Relaxed surfaces of Mo2Co3Si (P63/mmc)

Miller indices refer to the conventional cell with roughly a = 4.7 Å, c = 7.3 Å. A slab's termination, or an adsorbate's site, needn't be the most stable one. Unless it was free, the lattice is the bulk crystal's, which may come from another functional.

A (20-21) slab (72 Co, 48 Mo and 24 Si atoms), relaxed in PBEsol:
144
Lattice="4.7107 0 0 0 30.3614 0 0 0 26.3686" pbc="T T F"
Si 0 3.383 7.496
Mo 2.355 0.048 8.026
Co 0 1.24 8.043
Mo 0 15.318 8.012
Co 1.24 8.98 8.131
Co 3.471 8.98 8.131
Co 2.355 16.651 8.075
Co 1.112 24.112 8.162
Co 3.598 24.112 8.162
Si 0 7.011 8.33
Mo 2.355 11.428 8.3
Co 0 12.848 8.322
Si 2.355 22.152 8.329
Mo 0 26.565 8.319
Co 2.355 27.965 8.366
Mo 2.355 2.681 8.516
Co 1.195 5.052 8.455
Co 3.516 5.052 8.455
Co 1.206 20.142 8.485
Co 3.505 20.142 8.485
Mo 0 17.865 8.644
Mo 2.355 14.049 8.882
Mo 0 29.097 8.917
Si 0 10.595 9.14
Si 2.355 25.725 9.179
Mo 2.355 7.183 9.63
Mo 0 22.233 9.59
Co 1.143 0.826 10.027
Co 3.567 0.826 10.027
Co 1.219 16.067 10.034
Co 3.492 16.067 10.034
Mo 0 3.2 10.082
Co 0 8.491 10.11
Mo 2.355 18.422 10.05
Co 2.355 23.614 10.132
Co 2.355 4.562 10.34
Co 1.206 12.139 10.35
Co 3.505 12.139 10.35
Si 0 14.069 10.299
Mo 2.355 9.731 10.43
Co 0 19.748 10.373
Co 1.153 27.266 10.394
Co 3.557 27.266 10.394
Si 2.355 29.202 10.352
Mo 0 24.865 10.465
Mo 0 5.831 10.721
Mo 2.355 21.021 10.802
Si 2.355 2.407 11.223
Si 0 17.595 11.278
Mo 2.355 14.174 11.689
Mo 0 29.333 11.71
Co 1.145 7.89 12.001
Co 3.565 7.89 12.001
Mo 0 10.319 12.009
Co 1.205 23.051 12.03
Co 3.506 23.051 12.03
Mo 2.355 25.462 12.032
Co 2.355 0.285 12.079
Co 0 15.463 12.057
Si 2.355 5.955 12.182
Si 0 21.122 12.226
Co 2.355 11.608 12.282
Co 0 26.766 12.318
Mo 0 1.592 12.435
Co 1.149 3.996 12.368
Co 3.562 3.996 12.368
Mo 2.355 16.787 12.427
Co 1.212 19.171 12.387
Co 3.498 19.171 12.387
Mo 0 12.896 12.756
Mo 2.355 28.063 12.797
Si 2.355 9.475 13.163
Si 0 24.64 13.205
Mo 0 6.052 13.571
Mo 2.355 21.218 13.613
Mo 2.355 2.162 13.934
Mo 0 17.328 13.941
Co 1.143 14.944 13.981
Co 3.568 14.944 13.981
Co 1.206 30.119 14.001
Co 3.504 30.119 14.001
Co 2.355 7.349 14.051
Si 2.355 12.993 14.142
Co 0 22.506 14.087
Si 0 28.159 14.186
Co 0 3.468 14.29
Mo 0 8.652 14.336
Co 1.151 11.064 14.339
Co 3.56 11.064 14.339
Co 2.355 18.652 14.312
Mo 2.355 23.795 14.36
Co 1.21 26.225 14.368
Co 3.501 26.225 14.368
Mo 2.355 4.782 14.658
Mo 0 19.941 14.68
Si 0 1.346 15.146
Si 2.355 16.519 15.09
Mo 0 13.093 15.567
Mo 2.355 28.284 15.648
Mo 2.355 9.249 15.904
Mo 0 24.384 15.939
Si 0 4.912 16.016
Co 1.202 6.848 15.975
Co 3.509 6.848 15.975
Co 2.355 14.366 15.996
Co 1.15 21.975 16.019
Co 3.561 21.975 16.019
Co 0 29.552 16.028
Si 2.355 20.046 16.069
Co 0 10.501 16.236
Mo 2.355 0.553 16.286
Co 1.212 2.928 16.342
Co 3.499 2.928 16.342
Mo 0 15.693 16.318
Co 1.136 18.048 16.335
Co 3.574 18.048 16.335
Co 2.355 25.624 16.259
Mo 0 26.932 16.738
Mo 2.355 11.882 16.778
Si 0 8.39 17.19
Si 2.355 23.52 17.228
Mo 2.355 5.018 17.452
Mo 0 20.066 17.487
Mo 2.355 16.249 17.725
Mo 0 1.072 17.853
Co 1.15 13.972 17.884
Co 3.561 13.972 17.884
Co 1.161 29.063 17.914
Co 3.55 29.063 17.914
Co 0 6.15 18.002
Mo 2.355 7.55 18.05
Si 0 11.962 18.04
Co 2.355 21.267 18.047
Si 2.355 27.103 18.038
Mo 0 22.687 18.068
Co 1.243 10.003 18.207
Co 3.468 10.003 18.207
Co 1.115 25.135 18.237
Co 3.595 25.135 18.237
Co 2.355 2.514 18.326
Mo 0 3.705 18.342
Co 0 17.464 18.294
Mo 2.355 18.797 18.357
Si 2.355 0.37 18.872
